Relaxed surfaces of CsZnP (P63/mmc)

Miller indices refer to the conventional cell with roughly a = 4.1 Å, c = 11.7 Å. A slab's termination, or an adsorbate's site, needn't be the most stable one. Unless it was free, the lattice is the bulk crystal's, which may come from another functional.

A (11-22) slab (12 Cs, 12 P and 12 Zn atoms), relaxed in r2SCAN:
36
Lattice="7.0927 0 0 0 12.3843 0 0 0 27.9739" pbc="T T F"
Cs 6.995 5.692 7.863
P 4.718 8.009 8.932
P 6.025 2.24 9.048
Cs 6.932 10.807 9.059
Cs 3.396 4.352 9.443
Zn 2.728 7.807 9.808
Zn 0.87 1.771 9.948
Zn 5.006 1.427 10.996
Zn 5.656 7.449 10.988
P 0.979 7.455 11.109
P 2.606 1.44 11.272
Cs 3.608 10.507 11.877
Cs 7.002 4.222 12.216
P 6.057 0.682 12.955
Zn 2.279 6.847 13.012
P 4.616 6.898 12.999
Zn 1.299 0.707 13.099
Cs 0.024 9.678 13.87
Cs 3.57 3.482 14.104
Zn 4.845 0.069 14.875
P 2.51 0.094 15.019
P 1.07 6.262 14.975
Zn 5.825 6.314 14.962
Cs 3.456 8.938 15.758
Cs 0.061 2.653 16.097
P 6.153 11.72 16.702
P 4.525 5.706 16.865
Zn 2.11 5.711 16.986
Zn 1.46 11.734 16.978
Zn 4.416 11.39 18.026
Zn 6.274 5.353 18.166
Cs 6.942 8.809 18.531
Cs 3.386 2.353 18.915
P 2.479 10.92 18.926
P 1.171 5.152 19.042
Cs 3.448 7.468 20.111

A (11-22) slab (12 Cs, 12 P and 12 Zn atoms), relaxed in r2SCAN with the first 12 atoms held:
36
Lattice="7.0927 0 0 0 12.3843 0 0 0 27.0077" pbc="T T F"
Cs 3.546 4.838 12.055
Cs 0 11.03 12.055
P 2.364 1.404 13.021
Zn 4.728 1.404 13.021
P 1.182 7.596 13.021
Zn 5.911 7.596 13.021
Cs 0 4.161 13.987
Cs 3.546 10.353 13.987
Zn 1.182 0.727 14.953
P 5.911 0.727 14.953
Zn 2.364 6.919 14.953
P 4.728 6.919 14.953
Cs 0.168 0.33 7.902
Cs 3.378 6.522 7.902
P 2.312 2.854 8.971
P 1.234 9.046 8.971
Zn 4.346 2.466 9.693
Zn 6.293 8.658 9.693
Cs 7.056 5.289 10.032
Cs 3.583 11.481 10.032
P 6.032 1.905 11.019
Zn 1.369 2.044 11.032
P 4.607 8.097 11.019
Zn 2.177 8.237 11.032
Cs 3.677 3.547 16.668
Cs 6.962 9.739 16.668
P 1.092 6.169 16.761
P 2.454 12.361 16.761
Zn 4.796 0.464 16.997
Zn 5.843 6.656 16.997
Zn 0.691 0.589 18.011
Zn 2.855 6.781 18.011
P 5.843 0.796 19.016
P 4.796 6.988 19.016
Cs 6.969 4.289 19.742
Cs 3.67 10.481 19.742

A (11-21) slab (24 Cs, 24 P and 24 Zn atoms), relaxed in r2SCAN:
72
Lattice="12.3843 0 0 -4.0621 13.5913 0 0 0 28.4806" pbc="T T F"
Cs 5.73 1.725 7.954
Cs 8.502 9.637 8.365
P 5.34 11.392 8.592
Cs 10.872 3.296 8.731
P 7.394 4.595 8.651
Cs 1.638 11.217 8.99
Cs 3.424 5.233 9.157
P -0.402 8.566 9.442
P 2.226 1.971 9.482
Zn 6.667 6.458 9.534
Zn 4.629 13.238 9.522
Zn 0.297 6.707 10.341
Zn -1.441 13.555 10.289
Zn 5.38 10.417 10.679
Zn 7.404 3.636 10.761
P 8.194 1.347 10.865
P 6.166 8.131 10.889
Cs 7.656 13.338 11.029
Cs 9.528 6.535 11.339
Zn 1.498 2.764 11.57
Zn -0.685 9.51 11.558
P 0.722 5.025 11.728
P -1.215 11.843 11.687
Cs 2.856 8.367 12.136
Cs 4.937 1.54 12.293
Zn 8.241 0.013 12.838
P 6.892 4.574 12.845
P 4.915 11.383 12.781
Zn 6.169 6.806 12.85
Cs 8.322 9.91 13.115
Cs 10.345 3.069 13.2
P 1.378 1.608 13.616
P -0.588 8.411 13.643
Zn 0.037 6.15 13.721
Zn -1.968 12.962 13.655
Cs 1.467 11.525 14.219
Cs 3.47 4.756 14.262
Zn 6.905 3.319 14.826
P 5.525 7.87 14.837
Zn 4.9 10.131 14.759
P 7.621 1.082 14.865
Cs 6.976 13.212 15.281
Cs 9 6.371 15.366
Zn 0.758 2.677 15.642
Zn -1.231 9.475 15.63
P -1.955 11.707 15.636
P 0.022 4.898 15.699
Cs 4.063 1.149 16.187
Cs 2.082 7.914 16.345
P 6.152 4.438 16.793
P 4.215 11.256 16.753
Zn 5.622 6.771 16.922
Zn 3.439 13.517 16.911
Cs 7.794 9.745 17.142
Cs 9.666 2.943 17.452
P 0.805 1.342 17.615
P -1.229 8.15 17.591
Zn -2.467 12.645 17.719
Zn -0.443 5.864 17.802
Zn 4.64 9.574 18.14
Zn 6.378 2.726 18.191
Zn -1.73 9.823 18.947
P 6.773 0.719 18.999
Zn 0.308 3.043 18.959
P 5.339 7.715 19.038
Cs 1.514 11.048 19.323
Cs 3.299 5.064 19.491
Cs 6.449 12.985 19.749
P -2.457 11.686 19.83
P -0.403 4.889 19.888
Cs 8.82 6.644 20.116
Cs 3.269 0.964 20.527

A (11-24) slab (14 Cs, 14 P and 14 Zn atoms), relaxed in r2SCAN:
42
Lattice="7.0927 0 0 0 14.2716 0 0 0 26.4407" pbc="T T F"
Cs 3.422 3.719 7.578
Cs 3.67 10.855 7.578
P 2.398 0.322 8.244
P 4.695 7.458 8.244
Zn 2.695 6.828 8.866
Zn 4.398 13.964 8.866
Cs 6.959 2.444 9.602
Cs 0.134 9.58 9.602
Zn 5.677 6.033 9.808
Zn 1.416 13.168 9.808
P 0.981 5.889 9.903
P 6.112 13.025 9.903
P 4.622 4.713 11.446
P 2.471 11.849 11.446
Zn 2.265 4.75 11.502
Zn 4.828 11.886 11.502
Cs 3.463 1.343 11.741
Cs 3.63 8.478 11.741
Cs 0 0.086 13.22
P 1.069 3.654 13.22
Zn 5.823 3.654 13.22
Cs 0 7.222 13.22
Zn 1.269 10.79 13.22
P 6.024 10.79 13.22
Cs 3.463 5.965 14.7
Cs 3.63 13.101 14.7
Zn 2.265 2.557 14.938
Zn 4.828 9.693 14.938
P 4.622 2.594 14.995
P 2.471 9.73 14.995
P 0.981 1.418 16.537
P 6.112 8.554 16.537
Zn 5.677 1.275 16.633
Zn 1.416 8.411 16.633
Cs 6.959 4.864 16.839
Cs 0.134 12 16.839
Zn 2.695 0.479 17.575
Zn 4.398 7.615 17.575
P 2.398 6.986 18.197
P 4.695 14.122 18.197
Cs 3.422 3.589 18.862
Cs 3.67 10.724 18.862

A (0001) slab (4 Cs, 4 P and 4 Zn atoms), relaxed in r2SCAN:
12
Lattice="4.095 0 0 0 7.0927 0 0 0 28.0677" pbc="T T F"
Cs 0 0.201 8.519
P 2.047 5.921 10.949
Zn 0 4.692 10.986
Zn 2.047 1.222 11.195
P 0 2.37 11.3
Cs 2.047 3.65 14.049
Cs 0 6.989 14.018
P 2.047 1.176 16.768
Zn 0 2.325 16.873
P 0 4.718 17.119
Zn 2.047 5.947 17.082
Cs 2.047 3.345 19.549
